Relaxed surfaces of ZnAlF6NO (Imma)

Miller indices refer to the conventional cell with roughly a = 6.8 Å, b = 7.2 Å, c = 10.1 Å. A slab's termination, or an adsorbate's site, needn't be the most stable one. Unless it was free, the lattice is the bulk crystal's, which may come from another functional.

A (010) slab (8 Al, 48 F, 8 N, 8 O and 8 Zn atoms), relaxed in r2SCAN+rVV10 with the first 34 atoms held:
80
Lattice="6.9828 0 0 0 10.1375 0 0 0 27.658" pbc="T T F"
F 1.854 6.327 11.287
F 5.129 6.327 11.287
F 1.637 8.879 11.287
F 5.346 8.879 11.287
O 3.491 0.3 12.558
F 0 0.824 12.558
N 3.491 1.368 12.558
N 0 3.701 12.558
F 3.491 4.245 12.558
O 0 4.769 12.558
F 0 7.42 12.558
Al 1.746 7.603 12.558
Al 5.237 7.603 12.558
F 3.491 7.786 12.558
F 1.854 6.327 13.829
F 5.129 6.327 13.829
F 1.637 8.879 13.829
F 5.346 8.879 13.829
Zn 0 0 14.273
Zn 3.491 5.069 14.273
F 1.637 1.258 14.716
F 5.346 1.258 14.716
F 1.854 3.811 14.716
F 5.129 3.811 14.716
F 3.491 2.351 15.987
Al 1.746 2.534 15.987
Al 5.237 2.534 15.987
F 0 2.718 15.987
O 0 5.368 15.987
F 3.491 5.893 15.987
N 0 6.437 15.987
N 3.491 8.77 15.987
F 0 9.314 15.987
O 3.491 9.838 15.987
F 5.27 1.673 7.353
F 1.779 3.396 7.353
F 1.425 6.332 7.497
F 4.916 8.874 7.497
F 0.963 1.026 7.871
F 4.454 4.043 7.871
Zn 6.194 0.092 7.954
Zn 2.703 4.977 7.954
O 6.06 6.501 8.288
O 2.568 8.706 8.288
Al 1.476 2.444 8.841
Al 4.967 2.625 8.841
N 0.01 6.618 8.827
N 3.502 8.588 8.827
F 3.25 1.954 8.889
F 6.742 3.115 8.889
F 3.581 6.212 9.16
F 0.089 8.995 9.16
F 5.497 1.078 9.755
F 2.005 3.991 9.755
F 1.229 1.53 10.351
F 4.72 3.539 10.351
Zn 3.511 5.159 10.841
Zn 0.02 10.047 10.841
F 5.406 1.229 17.232
F 1.667 1.258 17.231
F 1.914 3.839 17.232
F 5.158 3.811 17.231
Zn 0.129 0.129 17.72
Zn 3.621 4.94 17.72
F 5.226 6.439 17.86
F 1.734 8.767 17.86
F 2.48 6.079 18.829
F 5.972 9.128 18.829
N 3.812 1.939 19.113
N 0.32 3.13 19.113
F 0.309 7.073 19.065
F 3.801 8.133 19.065
Al 5.52 7.491 19.219
Al 2.029 7.715 19.219
F 0.178 1.366 19.382
F 3.669 3.703 19.382
O 4.288 1.493 19.994
O 0.797 3.576 19.994
F 5.289 6.771 20.688
F 1.797 8.435 20.688

A (110) slab (12 Al, 72 F, 12 N, 12 O and 12 Zn atoms), relaxed in r2SCAN+rVV10 with the first 44 atoms held:
120
Lattice="7.0458 0 0 0.4941 14.083 0 0 0 28.6197" pbc="T T F"
Zn 1.916 5.313 11.863
Al 5.439 5.313 11.863
Zn 2.163 12.354 11.863
Al 5.686 12.354 11.863
F 7.03 5.503 12.694
F 7.277 12.544 12.694
F 5.086 3.841 12.846
F 5.333 10.883 12.846
O 6.366 1.135 13.087
N 0.089 1.878 13.087
F 2.158 3.876 13.087
F 4.706 6.336 13.087
O 6.613 8.177 13.087
N 0.336 8.919 13.087
F 2.405 10.917 13.087
F 4.953 13.377 13.087
F 2.226 6.803 13.327
F 2.473 13.845 13.327
F 3.708 1.646 13.479
F 3.955 8.687 13.479
Al 3.462 0.063 14.31
Zn 3.586 3.584 14.31
Al 3.709 7.104 14.31
Zn 3.833 10.625 14.31
F 3.464 5.522 15.141
F 3.711 12.563 15.141
F 4.945 0.364 15.293
F 5.192 7.406 15.293
F 2.465 0.832 15.533
F 5.013 3.292 15.533
N 7.083 5.29 15.533
O 0.805 6.032 15.533
F 2.712 7.873 15.533
F 5.26 10.333 15.533
N 7.33 12.331 15.533
O 1.052 13.073 15.533
F 2.085 3.326 15.774
F 2.332 10.368 15.774
F 0.142 1.665 15.926
F 0.389 8.706 15.926
Al 1.732 1.855 16.756
Zn 5.255 1.855 16.756
Al 1.979 8.896 16.756
Zn 5.502 8.896 16.756
F 3.896 2.83 6.915
O 2.277 4.742 7.223
F 6.025 0.218 7.659
Zn 4.606 1.431 7.859
N 3.017 4.368 7.929
F 4.418 5.861 7.912
F 6.892 4.192 8.227
F 1.338 9.462 8.34
O 3.576 11.789 8.296
F 0.456 6.976 8.363
F 3.348 0.158 8.539
F 5.976 10.306 8.506
F 0.752 12.209 8.575
N 4.401 12.37 8.692
F 0.965 1.811 8.81
Zn 5.974 5.839 8.873
F 3.095 8.022 9.293
Al 0.394 10.67 9.337
Zn 7.537 14.077 9.285
F 5.588 2.248 9.388
Al 1.383 7.996 9.402
Al 0.117 3.113 9.623
F 1.532 4.1 10.13
F 7.331 8.981 10.381
F 1.859 10.913 10.376
F 6.124 4.361 10.517
F 1.9 13.842 10.613
O 3.163 1.892 10.653
F 5.736 6.727 10.716
F 1.439 6.846 10.723
F 6.453 11.291 10.68
O 4.565 9.44 10.77
F 6.129 13.759 10.753
N 4.08 8.513 11.031
F 3.797 5.196 11.122
F 4.085 12.225 11.073
F 0.345 2.207 11.164
N 2.516 1.52 11.43
N 4.902 12.689 17.19
F 3.333 1.984 17.546
F 3.621 9.013 17.497
F 7.073 12.002 17.455
N 3.339 5.696 17.589
F 1.289 0.45 17.867
F 0.965 2.918 17.94
O 2.853 4.769 17.85
F 5.979 7.363 17.897
F 1.682 7.482 17.904
F 5.519 0.367 18.006
O 4.255 12.317 17.967
F 1.295 9.848 18.103
F 5.559 3.296 18.244
F 7.133 5.228 18.239
F 5.886 10.109 18.49
Al 7.301 11.095 18.996
Al 6.036 6.213 19.217
F 1.831 11.961 19.232
Zn 6.927 0.132 19.335
Al 7.024 3.538 19.282
F 4.323 6.187 19.327
Zn 1.444 8.37 19.747
F 6.453 12.398 19.81
N 3.017 1.839 19.927
F 6.666 1.999 20.045
F 1.442 3.903 20.113
F 4.07 14.051 20.081
O 3.843 2.42 20.324
F 6.081 4.746 20.28
F 6.963 7.233 20.257
F 0.526 10.017 20.393
F 3 8.348 20.707
N 4.402 9.841 20.691
Zn 2.812 12.778 20.761
F 1.393 13.991 20.961
O 5.141 9.467 21.397
F 3.522 11.379 21.704

A (010) slab (8 Al, 48 F, 8 N, 8 O and 8 Zn atoms), relaxed in r2SCAN+rVV10 with the first 40 atoms held:
80
Lattice="6.9828 0 0 0 10.1375 0 0 0 29.3728" pbc="T T F"
O 3.491 0.3 12.114
F 0 0.824 12.114
N 3.491 1.368 12.114
N 0 3.701 12.114
F 3.491 4.245 12.114
O 0 4.769 12.114
F 0 7.42 12.114
Al 1.746 7.603 12.114
Al 5.237 7.603 12.114
F 3.491 7.786 12.114
F 1.854 6.327 13.385
F 5.129 6.327 13.385
F 1.637 8.879 13.385
F 5.346 8.879 13.385
Zn 0 0 13.829
Zn 3.491 5.069 13.829
F 1.637 1.258 14.273
F 5.346 1.258 14.273
F 1.854 3.811 14.273
F 5.129 3.811 14.273
F 3.491 2.351 15.544
Al 1.746 2.534 15.544
Al 5.237 2.534 15.544
F 0 2.718 15.544
O 0 5.368 15.544
F 3.491 5.893 15.544
N 0 6.437 15.544
N 3.491 8.77 15.544
F 0 9.314 15.544
O 3.491 9.838 15.544
F 1.637 1.258 16.815
F 5.346 1.258 16.815
F 1.854 3.811 16.815
F 5.129 3.811 16.815
Zn 0 0 17.259
Zn 3.491 5.069 17.259
F 1.854 6.327 17.702
F 5.129 6.327 17.702
F 1.637 8.879 17.702
F 5.346 8.879 17.702
F 0 9.507 6.682
Zn 0 1.064 7.22
F 1.372 2.451 7.369
F 5.611 2.451 7.369
O 3.491 9.408 8.534
O 0 5.678 8.591
F 3.491 2.036 8.773
F 1.275 0.712 9.067
F 5.707 0.712 9.067
Al 1.773 2.509 9.117
Al 5.21 2.509 9.117
F 2.167 4.251 9.138
F 4.816 4.251 9.138
N 3.491 8.632 9.306
F 0 2.943 9.441
N 0 6.452 9.363
Zn 3.491 5.013 10.419
Zn 0 10.125 10.456
F 1.987 2.341 10.841
F 4.995 2.341 10.841
F 1.969 6.347 10.772
F 5.014 6.347 10.772
F 1.533 8.835 10.765
F 5.45 8.835 10.765
N 3.491 0.197 18.479
N 0 2.805 18.552
F 3.491 7.767 18.829
F 0 1.028 18.939
F 3.491 4.242 18.977
F 0 7.309 19.009
Al 1.736 7.579 19.024
Al 5.247 7.579 19.024
O 0 3.361 19.494
O 3.491 0.245 19.55
F 1.695 8.866 20.188
F 5.288 8.866 20.188
F 1.999 6.304 20.279
F 4.983 6.304 20.279
Zn 3.491 5.177 20.657
F 3.491 3.907 21.91
